Relaxed structures from a DFT study of an ordered monolayer of the silanetriol C10H7F17O3Si (O-H* + R-Si(OH)3 → O-Si(OH)2R* + H2O, R = 1H,1H,2H,2H-perfluorodecyl) on α-quartz SiO2(0001) with 9.7 geminal silanols per nm²

They can include metastable forms, forms that only their symmetry keeps from distorting, and reference structures, such as a clean host or a free molecule. Many lattices were held, and may come from another functional. Learned potentials proposed many of the starting structures, and made any amorphous part.

A slab (20 C, 34 F, 22 H, 40 O and 17 Si atoms), relaxed in rev-vdW-DF2 with the first 24 atoms held:
133
Lattice="-12.8783 0 0 0.9199 -4.7798 0 0 0 42" pbc="T T F"
O -7.061 -4.745 1
H -11.955 -4.077 1.009
O -11.66 -3.152 1
H -3.676 -2.483 1.009
O -3.381 -1.558 1
H -8.275 -0.89 1.009
H -5.324 -4.774 1.192
H -9.924 -3.181 1.192
H -1.645 -1.588 1.192
O -4.417 -4.506 1.441
O -9.017 -2.913 1.441
O -0.738 -1.32 1.441
Si -7.852 -3.812 2.098
Si 0.427 -2.218 2.098
Si -4.173 -0.625 2.098
O -2.282 -4.266 2.697
O -6.881 -2.673 2.697
O -11.481 -1.08 2.697
O 0.051 -3.242 3.291
O -4.549 -1.649 3.291
O -9.148 -0.056 3.291
Si -1.215 -4.04 3.89
Si -5.814 -2.447 3.89
Si -10.414 -0.854 3.89
O -1.675 -0.72 4.437
O -5.321 -3.871 4.493
O -9.954 -2.277 4.524
O -1.87 -3.246 5.143
O -6.47 -1.609 5.136
O -11.11 -0.027 5.108
Si -10.234 -3.318 5.748
Si -1.919 -1.719 5.693
Si -6.47 -0.099 5.75
O -3.378 -1.565 6.393
O -6.981 -4.63 6.484
O -11.691 -3.146 6.465
O -4.364 -4.618 6.847
O -0.757 -1.405 6.782
O -9.085 -3.083 6.878
Si -12.388 -2.118 7.524
Si -4.027 -0.608 7.538
Si -7.771 -3.72 7.579
O -11.259 -1.055 7.995
O -1.916 -4.431 8.095
O -6.817 -2.528 8.143
O -4.552 -1.416 8.842
O -8.204 -4.593 8.889
O -0.079 -2.795 8.894
Si -1.241 -3.799 9.44
Si -5.811 -2.276 9.399
Si -10.494 -0.564 9.356
O -5.078 -3.617 9.98
O -10.549 -4.218 10.064
H -3.404 -3.367 10.086
H -11.506 -4.452 10.191
H -5.483 -4.488 10.238
H -10.332 -2.701 10.193
O -2.46 -3.092 10.272
O -10.14 -1.734 10.414
O -0.4 -4.756 10.481
O -6.565 -1.404 10.559
H -2.617 -2.042 11.511
H -9.039 -2.614 11.842
O -8.15 -2.888 12.153
Si -7.035 -1.66 12.169
H -12.292 -1.62 12.21
Si -1.463 -0.268 12.156
O -2.603 -1.436 12.302
H -7.452 -4.488 12.476
H -11.033 -4.693 12.551
H -5.08 -3.023 12.627
O -7.6 -0.261 12.744
C -12.653 -0.738 12.765
O -0.952 -3.717 12.999
H -1.826 -3.281 12.997
H -4.798 -1.318 12.997
C -5.524 -2.139 13.113
F -10.845 -2.577 14.107
C -12.654 -1.021 14.274
F -10.347 -0.443 14.422
H -0.462 -1.84 14.537
F -3.912 -3.951 14.642
C -5.763 -2.428 14.595
H -6.5 -3.236 14.725
C -11.27 -1.417 14.746
H -0.08 -0.126 14.837
H -6.143 -1.539 15.119
C -4.489 -2.869 15.3
F -3.532 -1.878 15.314
F -9.211 -2.963 16.287
C -11.219 -1.682 16.286
F -11.99 -2.791 16.531
F -5.642 -4.386 16.64
F -9.05 -0.782 16.652
C -4.798 -3.305 16.76
C -9.796 -1.894 16.909
F -11.803 -0.613 16.912
F -2.815 -4.595 17.062
F -5.494 -2.292 17.36
F -2.034 -2.047 17.642
C -3.671 -3.784 17.753
F -7.805 -3.455 18.515
C -2.817 -2.722 18.534
C -9.789 -2.14 18.466
F -4.333 -4.52 18.693
F -10.54 -3.247 18.734
F -7.598 -1.254 18.761
F -1.006 -4.189 19.03
C -8.356 -2.34 19.078
F -10.36 -1.059 19.073
F -3.663 -1.852 19.153
C -1.891 -3.349 19.645
F -0.25 -1.614 19.665
F -2.669 -4.053 20.515
C -1.071 -2.315 20.499
C -8.313 -2.512 20.638
F -6.331 -3.86 20.694
F -6.081 -1.668 20.903
F 0.724 -3.787 21.043
F -9.089 -3.581 20.981
F -1.941 -1.458 21.11
C -6.875 -2.731 21.226
F -8.824 -1.391 21.225
C -0.194 -2.963 21.626
F -11.488 -1.154 21.797
F -0.987 -3.688 22.466
C -12.278 -1.962 22.53
C -6.824 -2.877 22.785
F -5.551 -3.165 23.14
F -7.629 -3.872 23.216
F -0.236 -1.207 23.274
F -11.495 -2.686 23.366
F -7.19 -1.726 23.391

A slab (20 C, 34 F, 22 H, 40 O and 17 Si atoms), relaxed in rev-vdW-DF2 with the first 24 atoms held:
133
Lattice="-12.8783 0 0 0.9199 -4.7798 0 0 0 42" pbc="T T F"
O -7.061 -4.745 1
H -11.955 -4.077 1.009
O -11.66 -3.152 1
H -3.676 -2.483 1.009
O -3.381 -1.558 1
H -8.275 -0.89 1.009
H -5.324 -4.774 1.192
H -9.924 -3.181 1.192
H -1.645 -1.588 1.192
O -4.417 -4.506 1.441
O -9.017 -2.913 1.441
O -0.738 -1.32 1.441
Si -7.852 -3.812 2.098
Si 0.427 -2.218 2.098
Si -4.173 -0.625 2.098
O -2.282 -4.266 2.697
O -6.881 -2.673 2.697
O -11.481 -1.08 2.697
O 0.051 -3.242 3.291
O -4.549 -1.649 3.291
O -9.148 -0.056 3.291
Si -1.215 -4.04 3.89
Si -5.814 -2.447 3.89
Si -10.414 -0.854 3.89
O -5.319 -3.861 4.521
O -9.914 -2.278 4.5
O -1.651 -0.698 4.466
O -1.913 -3.221 5.119
O -6.514 -1.613 5.109
O -11.102 -0.036 5.112
Si -10.236 -3.312 5.716
Si -1.971 -1.705 5.703
Si -6.544 -0.117 5.745
O -11.736 -3.114 6.318
O -7.098 -4.653 6.401
O -3.418 -1.437 6.378
O -4.518 -4.686 6.922
O -9.151 -3.09 6.917
O -0.846 -1.455 6.853
Si -12.423 -2.187 7.465
Si -7.813 -3.758 7.561
Si -4.132 -0.606 7.594
O -11.327 -1.092 7.948
O -6.805 -2.627 8.139
O -2.203 -4.257 8.202
O 0.056 -3.052 8.782
O -4.494 -1.619 8.81
O -8.239 -4.67 8.857
Si -10.47 -0.749 9.283
Si -1.127 -3.993 9.391
Si -5.706 -2.548 9.361
O -5.034 -3.955 9.794
O -1.202 -0.531 9.91
H -10.252 -2.986 10.105
O -9.936 -2.03 10.135
H -5.492 -4.73 10.181
O -10.508 -4.577 10.246
H -12.4 -0.034 10.183
O -6.442 -1.805 10.626
O -1.839 -3.372 10.719
H -1.642 -0.901 10.727
H -12.123 -2.57 11.315
H -9.053 -1.654 11.491
Si -1.462 -2.838 12.232
Si -6.948 -2.06 12.19
O -2.225 -1.39 12.245
C 0.4 -2.778 12.337
O -8.463 -1.389 12.257
H -7.371 -4.44 12.409
H 0.732 -3.807 12.563
O -6.888 -3.61 12.652
H -11.927 -0.752 12.953
H -2.419 -0.73 12.959
H -5.764 -0.104 13.047
H -4.775 -1.576 13.061
H -10.652 -1.952 13.153
C -11.739 -1.795 13.252
C -5.772 -1.172 13.315
O -2.006 -3.888 13.374
H -2.686 -3.685 14.043
C -12.077 -1.907 14.725
C -6.047 -1.356 14.815
F -0.432 -1.33 14.997
F -9.848 -4.743 15.054
F -12.171 -3.221 15.12
H -6.096 -2.422 15.087
H -7.002 -0.891 15.114
F -3.986 -4.118 15.346
F -3.708 -1.221 15.278
F -9.819 -1.932 15.428
C -10.977 -1.208 15.59
C -4.948 -0.714 15.63
C -11.245 -1.053 17.126
C -5.074 -0.847 17.175
F -8.518 -4.276 17.276
F -12.253 -0.155 17.303
F -2.334 -4.076 17.384
F -5.331 -2.157 17.468
F -11.644 -2.258 17.625
F -6.151 -0.103 17.578
F -9.054 -1.588 17.911
F -2.871 -1.414 17.892
C -9.97 -0.575 17.925
C -3.787 -0.408 17.972
C -10.231 -0.183 19.424
F -10.16 -3.897 19.467
F -3.77 -3.633 19.505
C -4.074 -0.07 19.48
F -7.429 -3.506 19.575
F -0.954 -4 19.757
F -10.828 -1.243 20.04
F -4.916 -1.014 19.999
C -8.006 -4.567 20.214
F -8.047 -0.831 20.2
C -2.789 -0.017 20.379
F -2.27 -1.274 20.464
C -8.244 -4.165 21.711
F -8.999 -3.03 21.757
C -2.119 -4.23 21.852
F -6.16 -2.968 21.908
F -3.444 -3.926 21.991
F -1.367 -3.107 21.989
F -9.835 -0.382 22.357
C -6.932 -3.89 22.524
F -7.136 -0.245 22.687
F -3.418 -1.505 22.985
F -1.337 -0.668 22.981
C -2.666 -0.369 23.049
F -7.278 -3.421 23.743
C -1.997 -4.526 24.467
F -3.297 -4.212 24.649
F -1.247 -3.42 24.658
F -2.565 -0.67 25.392

A slab (20 C, 34 F, 22 H, 40 O and 17 Si atoms), relaxed in rev-vdW-DF2 with the first 24 atoms held:
133
Lattice="-12.8783 0 0 0.9199 -4.7798 0 0 0 42" pbc="T T F"
O -7.061 -4.745 1
H -11.955 -4.077 1.009
O -11.66 -3.152 1
H -3.676 -2.483 1.009
O -3.381 -1.558 1
H -8.275 -0.89 1.009
H -5.324 -4.774 1.192
H -9.924 -3.181 1.192
H -1.645 -1.588 1.192
O -4.417 -4.506 1.441
O -9.017 -2.913 1.441
O -0.738 -1.32 1.441
Si -7.852 -3.812 2.098
Si 0.427 -2.218 2.098
Si -4.173 -0.625 2.098
O -2.282 -4.266 2.697
O -6.881 -2.673 2.697
O -11.481 -1.08 2.697
O 0.051 -3.242 3.291
O -4.549 -1.649 3.291
O -9.148 -0.056 3.291
Si -1.215 -4.04 3.89
Si -5.814 -2.447 3.89
Si -10.414 -0.854 3.89
O -5.358 -3.875 4.517
O -9.906 -2.264 4.516
O -1.602 -0.687 4.465
O -1.925 -3.232 5.101
O -6.525 -1.625 5.113
O -11.096 -0.01 5.118
Si -10.215 -3.289 5.746
Si -1.965 -1.716 5.673
Si -6.589 -0.128 5.737
O -3.472 -1.447 6.214
O -7.122 -4.697 6.444
O -11.683 -3.018 6.394
O -4.558 -4.681 6.909
O -9.101 -3.068 6.927
O -0.908 -1.517 6.89
Si -4.11 -0.59 7.44
Si -7.831 -3.81 7.619
Si 0.418 -2.171 7.554
O -2.15 -4.248 7.965
O -11.513 -0.973 8.124
O -6.754 -2.754 8.242
O -4.414 -1.589 8.688
O 0.07 -3.129 8.824
O -8.317 -4.713 8.891
Si -1.186 -4.065 9.285
Si -5.582 -2.497 9.344
Si -10.529 -0.789 9.402
O -1.44 -0.642 9.84
O -4.796 -3.799 9.934
O -9.86 -2.184 9.953
H -1.874 -1.493 10.102
H -5.157 -4.69 10.17
H -10.365 -2.998 10.202
H -3.038 -3.442 10.383
O -2.073 -3.22 10.401
O -6.191 -1.605 10.585
O -11.282 0 10.629
H -8.942 -1.666 11.235
H -7.23 -4.304 11.858
O -8.39 -1.228 11.951
Si -6.88 -1.899 12.083
H 0.016 -3.79 12.268
Si -11.623 -0.251 12.263
O -6.932 -3.499 12.354
H -1.122 -0.772 12.427
C 0.412 -4.696 12.749
O -11.352 -1.802 12.653
H -10.522 -2.273 12.899
H -5.332 -0.224 12.916
H -8.806 -3.987 13.138
O -9.781 -3.924 13.084
C -5.874 -1.053 13.405
H -5.089 -1.755 13.742
F -1.546 -3.13 14.235
H -6.51 -4.578 14.279
C 0.382 -4.555 14.279
H -11.826 -3.745 14.604
C -6.618 -0.455 14.615
F -2.799 -0.5 14.638
C -0.988 -4.243 14.845
F -7.822 -2.51 14.833
H -0.191 -0.7 14.766
H -5.012 -4.617 15.217
C -7.185 -1.5 15.55
F -9.315 -0.508 15.755
F -6.169 -2.1 16.261
C -0.881 -3.942 16.377
F -0.105 -2.812 16.48
C -8.255 -0.917 16.528
F -2.853 -2.642 16.639
F -1.122 -0.198 16.962
F -6.774 -4.604 17.13
F -9.327 -2.978 17.064
F -3.931 -0.031 17.061
C -2.208 -3.713 17.188
C -8.785 -1.867 17.65
F -10.961 -0.901 17.857
F -7.709 -2.225 18.403
C -9.871 -1.247 18.604
C -1.951 -3.451 18.719
F -1.06 -2.42 18.79
F -3.96 -2.161 18.95
F -11.096 -3.194 19.173
F -9.338 -0.128 19.172
F -1.379 -4.564 19.265
F -5.517 -0.098 19.3
C -3.157 -3.011 19.651
C -10.356 -2.206 19.755
C -4.061 -4.111 20.294
F -6.169 -3.029 20.273
F -12.222 -0.807 20.294
F -9.273 -2.752 20.376
F -2.576 -2.333 20.685
C -11.212 -1.513 20.876
C -5.254 -3.542 21.139
F -4.209 -0.101 21.112
F 0.138 -3.305 21.288
F -7.34 -0.856 21.339
F -10.395 -0.66 21.56
C -11.846 -2.494 21.919
C -6.006 -4.566 22.049
F -4.813 -2.556 21.972
F -10.857 -3.256 22.472
F -7.091 -3.944 22.569
F -0.731 -1.031 22.665
C 0.27 -1.82 23.109
F -6.145 -0.204 23.067
F -0.262 -2.804 23.871
F -11.773 -1.088 23.876

A slab (10 C, 17 F, 13 H, 26 O and 11 Si atoms), relaxed in rev-vdW-DF2 with the first 16 atoms held:
77
Lattice="-8.2789 -1.5933 0 0.9199 -4.7798 0 0 0 42" pbc="T T F"
H -7.355 -5.67 1.009
O -7.06 -4.745 1
H -3.676 -2.483 1.009
O -3.381 -1.558 1
H -5.324 -4.774 1.192
H -1.645 -1.588 1.192
O -4.417 -4.506 1.441
O -0.738 -1.32 1.441
Si -3.253 -5.405 2.098
Si 0.427 -2.218 2.098
O -2.282 -4.266 2.697
O -6.881 -2.673 2.697
O 0.051 -3.242 3.291
O -4.549 -1.649 3.291
Si -1.215 -4.04 3.89
Si -5.814 -2.447 3.89
O -5.344 -3.876 4.501
O -1.624 -0.683 4.494
O -1.895 -3.218 5.116
O -6.521 -1.624 5.113
Si -5.657 -4.9 5.727
Si -1.944 -1.711 5.716
O -3.442 -1.493 6.311
O -7.114 -4.663 6.413
O -4.536 -4.67 6.886
O -0.859 -1.48 6.915
Si -3.209 -5.38 7.486
Si -7.827 -3.771 7.581
O -2.143 -4.274 8.003
O -6.787 -2.663 8.163
O -4.511 -1.509 8.775
O 0.016 -3.071 8.874
Si -1.301 -3.905 9.349
Si -5.723 -2.412 9.375
O -4.938 -3.721 9.959
H -5.332 -4.605 10.171
H -2.009 -1.324 10.244
O -1.692 -0.369 10.242
H -3.188 -3.196 10.325
O -2.239 -2.911 10.28
O -6.434 -1.556 10.565
H 0.095 -4.44 11.605
O -7.479 -5.575 12.133
Si -6.941 -1.569 12.178
H -4.506 -4.48 12.489
H -7.383 -3.903 12.479
O -6.964 -3.058 12.79
H -3.996 -1.83 13.055
C -4.851 -5.289 13.156
F -2.125 -4.241 13.303
C -4.564 -1.224 13.782
H -5.434 -4.788 13.943
C -2.685 -4.966 14.346
F -1.726 -1.609 14.381
H -4.882 -1.9 14.591
F 0.046 -3.807 14.881
F -3.371 -4.064 15.135
C -2.445 -0.781 15.203
C -0.54 -4.539 15.872
F -7.889 -2.858 15.967
F -3.018 -1.526 16.199
F -6.045 -5.081 16.323
F -1.266 -3.712 16.682
C -0.32 -0.398 16.748
C -6.661 -5.735 17.356
F -5.733 -2.456 17.494
F -0.902 -1.075 17.778
F -3.925 -4.637 17.862
F -7.357 -4.84 18.111
C -6.455 -1.581 18.258
C -4.529 -5.327 18.87
F -3.542 -2.016 19.053
F -7.041 -2.25 19.291
F -5.22 -4.458 19.667
C -4.307 -1.153 19.753
F -2.604 -4.913 20.177
F -4.812 -1.786 20.835

A slab (10 C, 17 F, 13 H, 26 O and 11 Si atoms), relaxed in rev-vdW-DF2 with the first 16 atoms held:
77
Lattice="-8.2789 -1.5933 0 0.9199 -4.7798 0 0 0 42" pbc="T T F"
H -7.355 -5.67 1.009
O -7.06 -4.745 1
H -3.676 -2.483 1.009
O -3.381 -1.558 1
H -5.324 -4.774 1.192
H -1.645 -1.588 1.192
O -4.417 -4.506 1.441
O -0.738 -1.32 1.441
Si -3.253 -5.405 2.098
Si 0.427 -2.218 2.098
O -2.282 -4.266 2.697
O -6.881 -2.673 2.697
O 0.051 -3.242 3.291
O -4.549 -1.649 3.291
Si -1.215 -4.04 3.89
Si -5.814 -2.447 3.89
O -5.288 -3.865 4.495
O -1.675 -0.691 4.5
O -1.93 -3.216 5.111
O -6.49 -1.624 5.116
Si -5.615 -4.896 5.714
Si -1.989 -1.713 5.728
O -7.124 -4.672 6.277
O -3.433 -1.466 6.438
O -4.546 -4.677 6.933
O -0.859 -1.481 6.873
Si -7.81 -3.788 7.456
Si -3.235 -5.368 7.614
O -6.747 -2.68 7.972
O -2.222 -4.241 8.215
O 0.117 -3.136 8.731
O -4.599 -1.508 8.891
Si -5.903 -2.375 9.333
Si -1.083 -4.02 9.368
O -1.231 -0.606 9.864
H -5.78 -4.619 10.085
O -5.389 -3.693 10.137
H -7.828 -1.725 10.269
O -6.87 -1.446 10.307
H -1.778 -1.106 10.523
O -1.691 -3.298 10.677
H -4.458 -4.036 11.56
O -3.009 -1.509 11.818
Si -2.526 -3.061 12.073
O -3.743 -4.153 12.244
H -3.778 -0.987 12.154
H -0.114 -1.587 12.756
H -7.571 -4.727 13.049
C -0.074 -2.458 13.433
C -1.429 -3.187 13.56
H -1.269 -4.24 13.843
F -6.348 -1.989 13.926
H -2.016 -2.745 14.385
F -5.632 -3.999 14.532
C 0.344 -1.933 14.796
C -6.476 -2.979 14.872
F -0.512 -0.902 15.161
F -4.305 -0.989 15.45
F 0.214 -2.916 15.746
F -3.745 -3.025 16.122
C -6.048 -2.406 16.271
C -4.548 -1.953 16.39
F -6.842 -1.333 16.547
F -1.578 -4.656 17.061
F -6.261 -3.368 17.215
F -1.841 -1.919 17.632
C -4.166 -1.4 17.82
C -2.684 -0.895 17.949
F -4.079 -5.143 18.124
F 0.376 -3.668 18.637
F -4.357 -2.398 18.729
F 0.057 -0.889 19.317
C -1.374 -5.152 19.376
C 0.106 -4.656 19.513
F -2.184 -4.105 19.704
F -2.466 -1.366 20.294
F 0.274 -4.18 20.769

A slab (10 C, 17 F, 13 H, 26 O and 11 Si atoms), relaxed in rev-vdW-DF2 with the first 16 atoms held:
77
Lattice="-8.2789 -1.5933 0 0.9199 -4.7798 0 0 0 42" pbc="T T F"
H -7.355 -5.67 1.009
O -7.06 -4.745 1
H -3.676 -2.483 1.009
O -3.381 -1.558 1
H -5.324 -4.774 1.192
H -1.645 -1.588 1.192
O -4.417 -4.506 1.441
O -0.738 -1.32 1.441
Si -3.253 -5.405 2.098
Si 0.427 -2.218 2.098
O -2.282 -4.266 2.697
O -6.881 -2.673 2.697
O 0.051 -3.242 3.291
O -4.549 -1.649 3.291
Si -1.215 -4.04 3.89
Si -5.814 -2.447 3.89
O -5.332 -3.88 4.482
O -1.63 -0.678 4.511
O -1.907 -3.216 5.11
O -6.516 -1.627 5.117
Si -5.653 -4.895 5.712
Si -1.962 -1.714 5.725
O -3.461 -1.496 6.319
O -7.116 -4.638 6.372
O -4.546 -4.659 6.882
O -0.885 -1.508 6.937
Si -3.236 -5.392 7.497
Si -7.847 -3.815 7.575
O -2.173 -4.314 8.054
O -6.853 -2.697 8.218
O 0.027 -3.207 8.802
O -4.581 -1.522 8.767
Si -1.34 -3.865 9.382
Si -5.771 -2.417 9.4
O -4.952 -3.694 10.015
H -3.209 -3.029 10.244
O -2.262 -2.747 10.172
H -5.342 -4.565 10.283
H -2.025 -1.239 10.317
O -0.994 -5.021 10.467
O -6.444 -1.528 10.622
O -7.745 -3.646 11.412
H -0.038 -4.68 11.869
H -7.605 -4.498 11.918
Si -7.176 -2.228 11.965
O 0.771 -4.44 12.416
H -3.621 -5.638 12.919
H -5.33 -3.349 12.923
C -5.938 -2.515 13.321
F -3.127 -2.859 13.762
C -4.993 -1.392 13.772
F -1.397 -5.052 14.159
H -6.486 -2.921 14.189
H -4.592 -5.431 14.401
C -3.858 -2.007 14.578
C -2.865 -0.977 15.196
F -0.977 -2.425 15.29
F 0.822 -4.63 15.624
F -4.374 -2.774 15.604
F -2.677 -4.905 15.978
C -1.701 -1.564 16.07
C -0.7 -0.503 16.665
F -7.125 -3.582 16.819
F -2.257 -2.25 17.109
F -5.314 -5.769 17.156
F -0.491 -4.393 17.412
C -7.848 -2.702 17.577
C -6.844 -1.653 18.183
F -4.986 -3.145 18.362
F -0.158 -1.771 18.612
F -3.162 -5.305 18.772
F -6.631 -5.544 18.942
C -5.726 -2.265 19.096
C -4.719 -1.239 19.722
F -6.311 -2.921 20.139
F -3.797 -1.94 20.423
F -4.429 -5.174 20.566
